Relaxed point defects in Cu3Al (Fm-3m)

Each is one defect in a periodic cell, named by the atoms that it adds and removes. Nearby atoms may have rearranged, and its site needn't be the most stable one. Unless it was free, the lattice is the bulk crystal's, which may come from another functional.

Cd in place of one Al atom (Al15CdCu48), relaxed in r2SCAN:
64
Lattice="-5.7816 5.7816 -5.7816 5.7816 5.7816 -5.7816 5.7816 -5.7816 -5.7816" pbc="T T T"
Al 5.769 5.769 -14.454
Cu 1.447 1.447 -13.007
Cu 4.334 1.447 -13.007
Cu 1.447 4.334 -13.007
Cu 4.334 4.334 -13.007
Al 8.672 0.013 -11.551
Cu 2.891 2.891 -11.571
Al 5.794 2.891 -11.576
Al 2.891 5.794 -11.576
Al 0.013 8.672 -11.551
Cu 1.398 1.398 -10.165
Cu 4.383 1.398 -10.165
Cu 1.398 4.383 -10.165
Cu 4.383 4.383 -10.165
Cu 1.447 -1.444 -10.116
Cu 4.334 -1.444 -10.116
Cu -1.444 1.447 -10.116
Cu 7.225 1.447 -10.116
Cu -1.444 4.334 -10.116
Cu 7.225 4.334 -10.116
Cu 1.447 7.225 -10.116
Cu 4.334 7.225 -10.116
Cu 2.891 -0.007 -8.672
Al 5.794 -0.013 -8.672
Cu 8.672 0 -8.672
Cu -0.007 2.891 -8.672
Cd 2.891 2.891 -8.672
Cu 5.789 2.891 -8.672
Al -0.013 5.794 -8.672
Cu 2.891 5.789 -8.672
Cu 0 8.672 -8.672
Cu 1.447 -1.444 -7.229
Cu 4.334 -1.444 -7.229
Cu -1.444 1.447 -7.229
Cu 1.398 1.398 -7.18
Cu 4.383 1.398 -7.18
Cu 7.225 1.447 -7.229
Cu -1.444 4.334 -7.229
Cu 7.225 4.334 -7.229
Cu 1.398 4.383 -7.18
Cu 4.383 4.383 -7.18
Cu 1.447 7.225 -7.229
Cu 4.334 7.225 -7.229
Cu 2.891 -2.891 -5.782
Al 5.769 -2.891 -5.794
Cu 0 0 -5.782
Al 2.891 -0.013 -5.769
Cu 5.782 0 -5.782
Cu -2.891 2.891 -5.782
Al -0.013 2.891 -5.769
Cu 2.891 2.891 -5.774
Al -2.891 5.769 -5.794
Cu 0 5.782 -5.782
Cu 1.447 1.447 -4.338
Cu 4.334 1.447 -4.338
Cu 1.447 4.334 -4.338
Cu 4.334 4.334 -4.338
Al 2.891 -2.891 -2.891
Al 0.013 0.013 -2.891
Cu 2.891 0 -2.891
Al -2.891 2.891 -2.891
Cu 0 2.891 -2.891
Al 2.891 2.891 -2.891
Cu 0 0 0
